Relaxed point defects in RbMgP (P4/nmm)

Each is one defect in a periodic cell, named by the atoms that it adds and removes. Nearby atoms may have rearranged, and its site needn't be the most stable one. Unless it was free, the lattice is the bulk crystal's, which may come from another functional.

Mg in place of one P atom (Mg17P15Rb16, charge -1), loosely relaxed in r2SCAN:
48
Lattice="0 8.9958 -7.9378 8.9958 0 -7.9378 -8.9958 0 -7.9378" pbc="T T T"
Rb -1.185 7.817 -20.938
Rb 1.132 5.721 -18.78
P -1.215 3.459 -17.445
P -5.533 7.781 -17.447
P -1.121 7.873 -17.235
P 3.4 7.853 -17.177
Mg -1.15 1.277 -15.961
Mg 0.993 3.381 -15.985
Mg -7.717 7.848 -15.968
Mg -1.152 5.624 -15.94
Mg 3.352 5.603 -15.87
Mg -3.369 7.843 -15.939
Mg 1.121 7.857 -15.85
Mg 5.642 7.9 -15.852
P -3.374 5.622 -14.552
P 1.09 5.608 -14.54
P 5.619 5.62 -14.518
Mg 1.114 1.112 -14.058
Rb 3.363 7.875 -13.064
Rb -5.605 3.393 -13.02
Rb 3.407 3.404 -13.036
Rb -1.14 7.851 -13.028
Rb -1.288 3.537 -12.92
Rb -5.459 7.711 -12.919
Rb 5.618 5.615 -10.902
Rb -3.274 1.133 -10.842
Rb 5.534 1.121 -10.833
Rb 1.125 5.529 -10.834
Rb -3.361 5.633 -10.694
Rb 1.123 1.121 -10.484
P -5.636 3.358 -9.321
P 3.37 3.37 -9.308
P -1.089 7.908 -9.28
P -1.14 3.401 -9.238
Mg -5.612 0.992 -8.041
Mg 5.611 3.402 -7.998
Mg 3.403 5.613 -7.999
Mg -1.136 1.12 -7.911
Mg 3.384 1.131 -7.91
Mg -3.39 3.352 -7.931
Mg 1.132 3.385 -7.909
Mg -1.096 5.644 -7.914
P -3.381 1.09 -6.603
P 1.123 1.123 -6.556
P 5.619 1.165 -6.59
P 1.166 5.625 -6.592
Rb -1.12 3.365 -5.127
Rb 1.123 1.121 -2.873
